Relaxed structures: Pm-3m MgAg(111) on P-3m1 CaMg2Bi2(0001)

1 cell of MgAg(111) on 1 of CaMg2Bi2(0001), with [1-10] along [11-20]; the film is strained by +1.9% and +1.9% in the plane and −0.6% along its normal. The learned potential PET-MAD placed the film on the substrate, for up to three pairs of terminations. DFT then relaxed up to 6 Å on each side of the interface, with the rest of the substrate held and the rest of the film rigid, and the same atoms of each slab alone.

The interface (7 Ag, 6 Bi, 3 Ca and 13 Mg atoms), relaxed in r2SCAN+rVV10:
29
Lattice="4.7341 0 0 -2.367 4.0998 0 0 0 48" pbc="T T F"
Mg 2.366 1.37 7.046
Bi 0.001 2.736 7.665
Ca 0.005 0.002 9.634
Bi 2.367 1.367 11.494
Mg 0 2.733 12.487
Mg 2.367 1.367 14.456
Bi 0 2.733 15.449
Ca 0 0 17.297
Bi 2.367 1.367 19.144
Mg 0 2.733 20.137
Mg 2.367 1.367 22.106
Bi 0 2.734 23.101
Ca 4.731 0.004 24.921
Bi 2.362 1.374 26.732
Mg -0.011 2.747 27.922
Ag 4.699 0.034 29.092
Mg 2.341 1.394 29.87
Ag -0.03 2.762 30.743
Mg 4.721 0.018 31.795
Ag 2.366 1.376 32.691
Mg 0.001 2.742 33.607
Ag 0.008 0.005 34.58
Mg 2.375 1.372 35.522
Ag 0.005 2.738 36.464
Mg 0.007 0.005 37.365
Ag 2.373 1.373 38.307
Mg 0.011 2.74 39.319
Ag 0.013 0.005 40.123
Mg 2.377 1.374 41.059

The slab of P-3m1 CaMg2Bi2(0001) alone (6 Bi, 3 Ca and 6 Mg atoms), relaxed in r2SCAN+rVV10:
15
Lattice="4.7341 0 0 -2.367 4.0998 0 0 0 33.6" pbc="T T F"
Mg 2.366 1.37 6.551
Bi 0.001 2.736 7.17
Ca 0.005 0.002 9.139
Bi 2.367 1.367 10.999
Mg 0 2.733 11.992
Mg 2.367 1.367 13.961
Bi 0 2.733 14.954
Ca 0 0 16.802
Bi 2.367 1.367 18.649
Mg 0 2.733 19.642
Mg 2.367 1.367 21.612
Bi -0.001 2.733 22.607
Ca 2.366 4.096 24.463
Bi 2.361 1.36 26.437
Mg -0.008 2.728 27.049

The strained slab of Pm-3m MgAg(111) alone (7 Ag and 7 Mg atoms), relaxed in r2SCAN+rVV10:
14
Lattice="4.7341 0 0 -2.367 4.0998 0 0 0 25.6" pbc="T T F"
Ag -0.004 0.021 6.894
Mg 2.362 1.387 7.561
Ag -0.008 2.754 8.277
Mg -0.009 0.017 9.499
Ag 2.356 1.383 10.383
Mg -0.01 2.748 11.236
Ag 4.723 0.014 12.227
Mg 2.356 1.381 13.17
Ag -0.014 2.747 14.112
Mg 4.723 0.014 15.012
Ag 2.355 1.382 15.954
Mg -0.008 2.749 16.966
Ag -0.005 0.014 17.771
Mg 2.359 1.383 18.706

The interface (7 Ag, 6 Bi, 3 Ca and 13 Mg atoms), relaxed in r2SCAN+rVV10:
29
Lattice="4.7341 0 0 -2.367 4.0998 0 0 0 48" pbc="T T F"
Mg 2.366 1.37 6.762
Bi 0.001 2.736 7.381
Ca 0.005 0.002 9.35
Bi 2.367 1.367 11.21
Mg 0 2.733 12.203
Mg 2.367 1.367 14.172
Bi 0 2.733 15.165
Ca 0 0 17.012
Bi 2.367 1.367 18.86
Mg 0 2.733 19.853
Mg 2.367 1.367 21.822
Bi -0.001 2.733 22.821
Ca 4.726 0.002 24.665
Bi 2.352 1.37 26.49
Mg -0.011 2.733 27.596
Mg 2.361 1.36 29.412
Ag -0.022 2.735 30.401
Mg 2.35 4.099 31.192
Ag 2.352 1.365 32.205
Mg -0.024 2.734 33.168
Ag 4.702 0.004 34.038
Mg 2.339 1.368 35.028
Ag -0.028 2.735 35.971
Mg 4.707 0.002 36.961
Ag 2.338 1.369 37.811
Mg -0.027 2.737 38.698
Ag 4.709 0.007 39.922
Mg 2.344 1.374 40.634
Ag -0.021 2.741 41.303

The strained slab of Pm-3m MgAg(111) alone (7 Ag and 7 Mg atoms), relaxed in r2SCAN+rVV10:
14
Lattice="4.7341 0 0 -2.367 4.0998 0 0 0 25.6" pbc="T T F"
Mg 2.35 1.367 6.923
Ag -0.034 2.743 7.786
Mg 4.702 0.007 8.57
Ag 2.341 1.368 9.673
Mg -0.037 2.739 10.546
Ag 4.682 0.013 11.436
Mg 2.329 1.368 12.435
Ag -0.038 2.735 13.378
Mg 4.697 0.002 14.368
Ag 2.328 1.369 15.218
Mg -0.037 2.737 16.104
Ag 4.699 0.008 17.329
Mg 2.334 1.374 18.041
Ag -0.031 2.741 18.71
